Relaxed structures from a DFT study of the reaction Al(CH3)3* → Al(CH3)2* + CH3* on Al-terminated θ-CuAl2(001) precovered with 6.8 CH3 per nm²

They can include metastable forms and reference structures, such as a clean host or a free molecule. Learned potentials proposed many of the starting structures, and made any amorphous part.

A slab (Al64C10Cu24H30), relaxed in rev-vdW-DF2 with the first 48 atoms held:
128
Lattice="12.0884 0 0 0 12.0884 0 0 0 25" pbc="T T F"
Al 3.979 0.957 6
Al 10.023 0.957 6
Al 0.957 2.065 6
Al 7.001 2.065 6
Al 5.088 3.979 6
Al 11.132 3.979 6
Al 2.065 5.088 6
Al 8.11 5.088 6
Al 3.979 7.001 6
Al 10.023 7.001 6
Al 0.957 8.11 6
Al 7.001 8.11 6
Al 5.088 10.023 6
Al 11.132 10.023 6
Al 2.065 11.132 6
Al 8.11 11.132 6
Cu 0 0 7.218
Cu 6.044 0 7.218
Cu 3.022 3.022 7.218
Cu 9.066 3.022 7.218
Cu 0 6.044 7.218
Cu 6.044 6.044 7.218
Cu 3.022 9.066 7.218
Cu 9.066 9.066 7.218
Al 2.065 0.957 8.435
Al 8.11 0.957 8.435
Al 5.088 2.065 8.435
Al 11.132 2.065 8.435
Al 0.957 3.979 8.435
Al 7.001 3.979 8.435
Al 3.979 5.088 8.435
Al 10.023 5.088 8.435
Al 2.065 7.001 8.435
Al 8.11 7.001 8.435
Al 5.088 8.11 8.435
Al 11.132 8.11 8.435
Al 0.957 10.023 8.435
Al 7.001 10.023 8.435
Al 3.979 11.132 8.435
Al 10.023 11.132 8.435
Cu 0 0 9.653
Cu 6.044 0 9.653
Cu 3.022 3.022 9.653
Cu 9.066 3.022 9.653
Cu 0 6.044 9.653
Cu 6.044 6.044 9.653
Cu 3.022 9.066 9.653
Cu 9.066 9.066 9.653
Al 5.096 3.909 10.742
Al 9.937 0.849 10.791
Al 0.927 2.09 10.769
Al 2.064 5.096 10.778
Al 8.159 5.15 10.824
Al 3.959 6.99 10.779
Al 10.038 7.045 10.846
Al 7.026 8.109 10.829
Al 5.103 10.055 10.806
Al 2.12 11.179 10.797
Al 7 2.009 10.856
Al 11.049 4.059 10.861
Al 0.934 8.155 10.875
Al 11.139 10.01 10.883
Al 4.011 0.96 10.98
Al 8.035 11.057 11.007
Cu 6.025 6.053 12.036
Cu 0.048 0.016 12.086
Cu 2.96 2.953 12.133
Cu 8.979 3.013 12.103
Cu 3.038 9.083 12.089
Cu 12 6.115 12.17
Cu 9.012 8.999 12.203
Cu 6.03 0.025 12.266
Al 11.098 2.162 12.899
Al 6.763 3.933 12.925
Al 5.228 8.192 12.946
Al 0.893 4.042 13.016
Al 2.147 6.89 13.04
Al 3.986 5.046 13.067
Al 10.03 11.11 13.119
Al 1.154 10.206 13.212
Al 10.02 4.832 13.531
Al 7.848 6.854 13.522
Al 4.332 10.734 13.476
Al 1.541 1.411 13.581
Al 7.625 1.472 13.596
Al 4.823 2.073 13.566
Al 10.498 7.553 13.579
Al 7.127 10.069 13.584
C 10.202 11.631 15.029
H 10.548 0.584 15.121
C 1.096 9.8 15.149
C 7.22 6.654 15.428
H 1.881 9.069 15.398
H 11.004 10.994 15.43
C 4.525 2.314 15.532
C 10.338 4.314 15.453
H 6.159 6.926 15.55
H 0.143 9.406 15.502
C 4.168 10.868 15.455
C 1.382 1.366 15.574
C 7.8 1.703 15.574
H 10.445 3.229 15.602
C 10.682 7.678 15.565
C 7.379 10.036 15.567
H 3.584 2.858 15.7
H 7.313 5.586 15.695
H 1.302 10.724 15.709
H 9.316 11.502 15.654
H 0.457 0.839 15.848
H 7.566 2.753 15.807
H 11.247 4.798 15.844
H 8.335 9.566 15.835
H 3.294 11.436 15.789
H 1.3 2.4 15.944
H 5.345 2.943 15.909
H 11.693 7.407 15.904
H 4.093 9.854 15.876
H 5.068 11.346 15.862
H 8.806 1.498 15.954
H 9.98 6.963 16.017
H 10.431 8.675 15.956
H 6.571 9.426 15.997
H 7.335 11.028 16.039
H 2.219 0.895 16.102
H 7.083 1.074 16.122
H 4.502 1.398 16.136
H 9.49 4.649 16.073
H 7.807 7.234 16.153
